Relaxed point defects in In2Si2O5 (Fm-3m)

Each is one defect in a periodic cell, named by the atoms that it adds and removes. Nearby atoms may have rearranged, and its site needn't be the most stable one. Unless it was free, the lattice is the bulk crystal's, which may come from another functional.

One In vacancy (In15O40Si16), relaxed in r2SCAN:
71
Lattice="7.0994 0 7.0994 0 -7.0994 -7.0994 14.1988 14.1988 0" pbc="T T T"
O 12.231 5.131 -7.059
Si 5.476 -1.623 -5.653
Si 1.567 -5.533 -5.611
Si 8.595 1.495 -5.577
Si 12.632 5.532 -5.538
O 4.482 -2.618 -4.888
O 2.51 -4.589 -4.704
O 9.527 2.427 -4.646
O 11.726 4.627 -4.558
O 4.528 -4.751 -2.574
O 2.349 -2.572 -2.574
O 11.675 2.488 -2.544
O 9.587 4.576 -2.544
In 9.283 -2.265 -2.292
In 4.835 2.183 -2.292
In 9.298 2.198 -2.259
In 11.964 4.865 -2.21
In 16.375 4.867 -2.235
In 11.966 9.275 -2.235
In 16.457 9.357 -2.16
O 19.387 7.046 -1.772
O 14.146 12.287 -1.772
Si 12.608 1.516 -1.662
Si 8.616 5.509 -1.662
Si 5.485 -5.567 -1.59
Si 1.533 -1.614 -1.59
O 12.292 1.728 -0.086
O 8.827 5.193 -0.086
O 5.205 -5.177 -0.036
O 1.923 -1.895 -0.036
Si 12.567 1.468 1.492
Si 8.568 5.467 1.492
Si 19.739 8.682 1.513
Si 15.781 12.64 1.513
O 7.107 -5.219 1.812
O 12.249 -0.082 1.839
O 1.88 0.008 1.812
O 14.125 1.798 1.822
O 7.018 5.15 1.839
O 8.897 7.025 1.822
O 19.436 7.11 1.807
O 14.21 12.337 1.807
In 11.897 4.798 2.081
In 9.232 2.132 2.187
In 16.418 4.848 2.164
In 11.947 9.318 2.164
In 16.436 9.337 2.17
In 9.389 -2.258 2.339
In 4.902 -2.197 2.288
In 4.841 2.29 2.339
O 11.612 2.417 2.382
O 9.517 4.513 2.382
O 18.822 9.606 2.468
O 16.705 11.722 2.468
O 9.534 2.434 4.513
O 11.665 4.565 4.496
O 16.673 9.574 4.581
O 18.772 11.673 4.621
O 14.178 5.204 5.011
O 12.303 7.078 5.011
O 8.921 -0.051 5.17
O 7.049 1.822 5.17
O 16.046 7.073 5.157
O 14.172 8.946 5.157
Si 12.625 5.526 5.366
Si 8.609 1.51 5.467
Si 15.732 8.632 5.485
Si 19.684 12.585 5.594
O 12.396 5.297 6.944
O 8.951 1.852 7.016
O 16.008 8.909 7.06
